Relaxed crystal structures

Sc12Co5In (Immm), relaxed in r2SCAN:
{"group": "Immm", "cell": {"a": 8.728, "b": 8.705, "c": 9.24}, "sites": [["Sc", "8l", 0, 0.3003, 0.313], ["Sc", "8m", 0.198, 0, 0.2204], ["Sc", "8n", 0.1851, 0.2807, 0], ["Co", "2a", 0, 0, 0], ["Co", "4e", 0.3717, 0, 0], ["Co", "4j", 0.5, 0, 0.3836], ["In", "2c", 0.5, 0.5, 0]]}

Sc3Os2Tl (P4/mmm), relaxed in r2SCAN:
{"group": "P4/mmm", "cell": {"a": 3.291, "c": 10.272}, "sites": [["Sc", "1a", 0, 0, 0], ["Sc", "2g", 0, 0, 0.2968], ["Os", "2h", 0.5, 0.5, 0.1569], ["Tl", "1d", 0.5, 0.5, 0.5]]}

Sc3Os2Tl (P-3m1), relaxed in r2SCAN:
{"group": "P-3m1", "cell": {"a": 4.655, "c": 5.815}, "sites": [["Tl", "1a", 0, 0, 0], ["Sc", "1b", 0, 0, 0.5], ["Sc", "2d", "1/3", "2/3", 0.1955], ["Os", "2d", "1/3", "2/3", 0.6684]]}

ScRuIn (I4mm), relaxed in r2SCAN:
{"group": "I4mm", "cell": {"a": 3.363, "c": 9.593}, "sites": [["Sc", "2a", 0, 0, 0], ["Ru", "2a", 0, 0, 0.3579], ["In", "2a", 0, 0, 0.6947]]}

ScRuIn (P-62m), relaxed in r2SCAN:
{"group": "P-62m", "cell": {"a": 7.602, "c": 3.352}, "sites": [["Sc", "3g", 0.6122, 0, 0.5], ["In", "3f", 0.2805, 0, 0], ["Ru", "2c", "1/3", "2/3", 0], ["Ru", "1b", 0, 0, 0.5]]}
